Relaxed crystal structures

Mn2Fe2Al2Si5 (P-4c2), relaxed in r2SCAN:
{"group": "P-4c2", "cell": {"a": 5.491, "c": 17.543}, "sites": [["Mn", "2c", 0, 0, 0], ["Fe", "4i", 0.5, 0, 0.064], ["Mn", "4h", 0.5, 0.5, 0.1284], ["Fe", "4i", 0, 0.5, 0.2022], ["Mn", "2a", 0, 0, 0.25], ["Al", "8j", 0.1435, 0.2082, 0.1139], ["Si", "8j", 0.3201, 0.8381, 0.1814], ["Si", "4e", 0.3329, 0.3329, 0.25], ["Si", "8j", 0.3325, 0.2424, 0.9663]]}

Fe5Al2Si6 (I-4), relaxed in r2SCAN:
{"group": "I-4", "cell": {"a": 5.4, "c": 21.356}, "sites": [["Fe", "2a", 0, 0, 0], ["Fe", "4e", 0, 0, 0.2007], ["Fe", "4e", 0, 0, 0.3939], ["Fe", "2c", 0, 0.5, 0.25], ["Fe", "4f", 0, 0.5, 0.0502], ["Fe", "4f", 0, 0.5, 0.6497], ["Si", "8g", 0.346, 0.2163, 0.0361], ["Al", "8g", 0.1637, 0.1859, 0.9059], ["Si", "8g", 0.2887, 0.3505, 0.7865], ["Si", "8g", 0.3203, 0.1703, 0.6544]]}

WFe7Al12Si10 (R3), relaxed in r2SCAN:
{"group": "R3", "cell": {"a": 10.3, "c": 13.355}, "sites": [["Fe", "3a", 0, 0, 0], ["W", "3a", 0, 0, 0.5197], ["Fe", "9b", -0.0167, 0.7558, 0.2547], ["Fe", "9b", 0.9947, 0.2475, 0.7237], ["Al", "9b", 0.8132, 0.9898, 0.6551], ["Al", "9b", 0.1444, -0.0049, 0.3523], ["Al", "9b", 0.9631, 0.2491, 0.5383], ["Al", "9b", 0.0288, 0.7638, 0.4615], ["Si", "3a", 0, 0, 0.1966], ["Si", "9b", 0.9187, 0.7694, 0.0889], ["Si", "9b", 0.7433, 0.8253, 0.0032], ["Si", "9b", 0.1143, 0.1743, 0.8474]]}

WFe7Al18Si4 (R3), relaxed in r2SCAN:
{"group": "R3", "cell": {"a": 10.486, "c": 13.203}, "sites": [["Fe", "3a", 0, 0, 0], ["W", "3a", 0, 0, 0.5039], ["Fe", "9b", 0.002, 0.7448, 0.2556], ["Fe", "9b", 0.972, 0.2413, 0.7069], ["Al", "9b", 0.8264, 0.9797, 0.6535], ["Al", "9b", 0.1473, 0.0039, 0.3312], ["Al", "9b", 0.9628, 0.2424, 0.5229], ["Al", "9b", 0.0239, 0.7712, 0.4438], ["Si", "3a", 0, 0, 0.1767], ["Al", "9b", 0.8971, 0.7486, 0.0887], ["Si", "9b", 0.7465, 0.8364, -0.0115], ["Al", "9b", 0.1748, 0.1228, 0.8606]]}

Fe8Os8Al28Si3 (P2), relaxed in r2SCAN:
{"group": "P2", "cell": {"a": 8.706, "b": 8.268, "c": 8.683, "beta": 90.02}, "sites": [["Os", "1a", 0, 0, 0], ["Os", "1c", 0.5, 0.0045, 0], ["Fe", "1b", 0, 0.0117, 0.5], ["Fe", "1d", 0.5, -0.0053, 0.5], ["Os", "2e", 0.2514, 0.0046, 0.2583], ["Fe", "2e", 0.252, 0.0056, 0.7417], ["Os", "2e", 0.2507, 0.5012, 0.0003], ["Os", "2e", 0, 0.4976, 0.2527], ["Fe", "2e", 0.2527, 0.5002, 0.5], ["Fe", "2e", 0.4997, 0.5047, 0.2527], ["Al", "1a", 0, 0.3396, 0], ["Al", "1a", 0, 0.6655, 0], ["Al", "1c", 0.5, 0.3393, 0], ["Al", "1c", 0.5, 0.6597, 0], ["Al", "1b", 0, 0.3342, 0.5], ["Al", "1b", 0, 0.6528, 0.5], ["Si", "1d", 0.5, 0.6255, 0.5], ["Al", "2e", 0.2556, 0.3411, 0.2572], ["Al", "2e", 0.2537, 0.6591, 0.2547], ["Al", "2e", 0.2564, 0.3444, 0.7426], ["Al", "2e", 0.2543, 0.6544, 0.7454], ["Al", "2e", 0.2511, 0.1632, 0.9964], ["Al", "2e", 0.2526, 0.8416, 0.9961], ["Al", "2e", 0.9953, 0.1618, 0.2519], ["Al", "2e", 0.9955, 0.8436, 0.259], ["Si", "2e", 0.2664, 0.1592, 0.5049], ["Al", "2e", 0.2533, 0.8404, 0.505], ["Al", "2e", 0.503, 0.1691, 0.2708], ["Al", "2e", 0.5038, 0.8403, 0.2582]]}

Fe8OsAl6Si9 (P-1), relaxed in r2SCAN:
{"group": "P-1", "cell": {"a": 4.604, "b": 10.67, "c": 12.562, "alpha": 73.49, "beta": 88.36, "gamma": 84.88}, "sites": [["Fe", "2i", 0.8007, 0.8206, 0.2339], ["Fe", "2i", 0.4723, 0.1407, 0.5746], ["Fe", "2i", 0.1429, 0.4903, 0.9042], ["Fe", "2i", 0.0051, 0.0671, 0.1309], ["Os", "2i", 0.6644, 0.4008, 0.4524], ["Fe", "2i", 0.3514, 0.7455, 0.7949], ["Fe", "2i", 0.2737, 0.8462, 0.0815], ["Fe", "2i", 0.9257, 0.1799, 0.4099], ["Fe", "2i", 0.6218, 0.5256, 0.7596], ["Si", "2i", 0.7447, 0.0343, 0.303], ["Al", "2i", 0.4101, 0.3582, 0.6407], ["Al", "2i", 0.0791, 0.701, 0.9739], ["Al", "2i", 0.1721, 0.1825, 0.2414], ["Al", "2i", 0.8549, 0.5084, 0.5875], ["Si", "2i", 0.496, 0.86, 0.908], ["Si", "2i", 0.584, 0.7392, 0.6228], ["Al", "2i", 0.2342, 0.0708, 0.9555], ["Si", "2i", 0.8941, 0.3948, 0.2808], ["Si", "2i", 0.0792, 0.657, 0.1897], ["Si", "2i", 0.7526, 0.9882, 0.518], ["Si", "2i", 0.42, 0.3292, 0.8571], ["Al", "2i", 0.0335, 0.7699, 0.4142], ["Si", "2i", 0.7102, 0.0982, 0.7521], ["Si", "2i", 0.3772, 0.4268, 0.0776]]}

Fe8OsAl6Si9 (P-1), relaxed in r2SCAN:
{"group": "P-1", "cell": {"a": 4.568, "b": 10.793, "c": 12.521, "alpha": 73.41, "beta": 89.07, "gamma": 84.48}, "sites": [["Fe", "2i", 0.8093, 0.8159, 0.2391], ["Fe", "2i", 0.4693, 0.1506, 0.568], ["Fe", "2i", 0.139, 0.4894, 0.9038], ["Fe", "2i", 0.0172, 0.0674, 0.1279], ["Os", "2i", 0.6752, 0.3992, 0.4555], ["Fe", "2i", 0.3457, 0.7403, 0.7973], ["Fe", "2i", 0.2748, 0.8449, 0.084], ["Fe", "2i", 0.9411, 0.183, 0.4162], ["Fe", "2i", 0.6141, 0.5249, 0.7587], ["Al", "2i", 0.7463, 0.0308, 0.3042], ["Al", "2i", 0.4017, 0.361, 0.6394], ["Al", "2i", 0.0752, 0.7012, 0.974], ["Al", "2i", 0.1752, 0.1835, 0.2405], ["Al", "2i", 0.8494, 0.5094, 0.5883], ["Si", "2i", 0.4901, 0.8578, 0.9091], ["Si", "2i", 0.5701, 0.7383, 0.6261], ["Al", "2i", 0.2369, 0.07, 0.9531], ["Si", "2i", 0.9017, 0.3934, 0.2815], ["Si", "2i", 0.0839, 0.6559, 0.1894], ["Si", "2i", 0.7505, 0.9919, 0.5224], ["Si", "2i", 0.4172, 0.33, 0.8573], ["Si", "2i", 0.0403, 0.771, 0.4128], ["Si", "2i", 0.7066, 0.0985, 0.7497], ["Si", "2i", 0.3786, 0.428, 0.0774]]}

Fe8Os5Ir3Al31 (Pmm2), relaxed in r2SCAN:
{"group": "Pmm2", "cell": {"a": 8.671, "b": 8.687, "c": 8.369}, "sites": [["Os", "1a", 0, 0, 0], ["Os", "1b", 0, 0.5, 0.0093], ["Os", "1c", 0.5, 0, 0.0064], ["Ir", "1d", 0.5, 0.5, -0.0134], ["Fe", "4i", 0.2514, 0.2518, 0.0037], ["Os", "2e", 0.2489, 0, 0.5022], ["Ir", "2f", 0.2448, 0.5, 0.5002], ["Fe", "2g", 0, 0.251, 0.5008], ["Fe", "2h", 0.5, 0.2465, 0.5025], ["Al", "1a", 0, 0, 0.3451], ["Al", "1a", 0, 0, 0.6622], ["Al", "1b", 0, 0.5, 0.3357], ["Al", "1b", 0, 0.5, 0.6564], ["Al", "1c", 0.5, 0, 0.3396], ["Al", "1c", 0.5, 0, 0.657], ["Al", "1d", 0.5, 0.5, 0.6428], ["Al", "4i", 0.2514, 0.2492, 0.3448], ["Al", "4i", 0.2511, 0.2503, 0.659], ["Al", "2e", 0.2493, 0, 0.1601], ["Al", "2e", 0.2521, 0, 0.8446], ["Al", "2f", 0.2667, 0.5, 0.1691], ["Al", "2f", 0.247, 0.5, 0.8452], ["Al", "2g", 0, 0.2485, 0.1606], ["Al", "2g", 0, 0.2529, 0.8452], ["Al", "2h", 0.5, 0.2631, 0.1682], ["Al", "2h", 0.5, 0.2479, 0.8422]]}
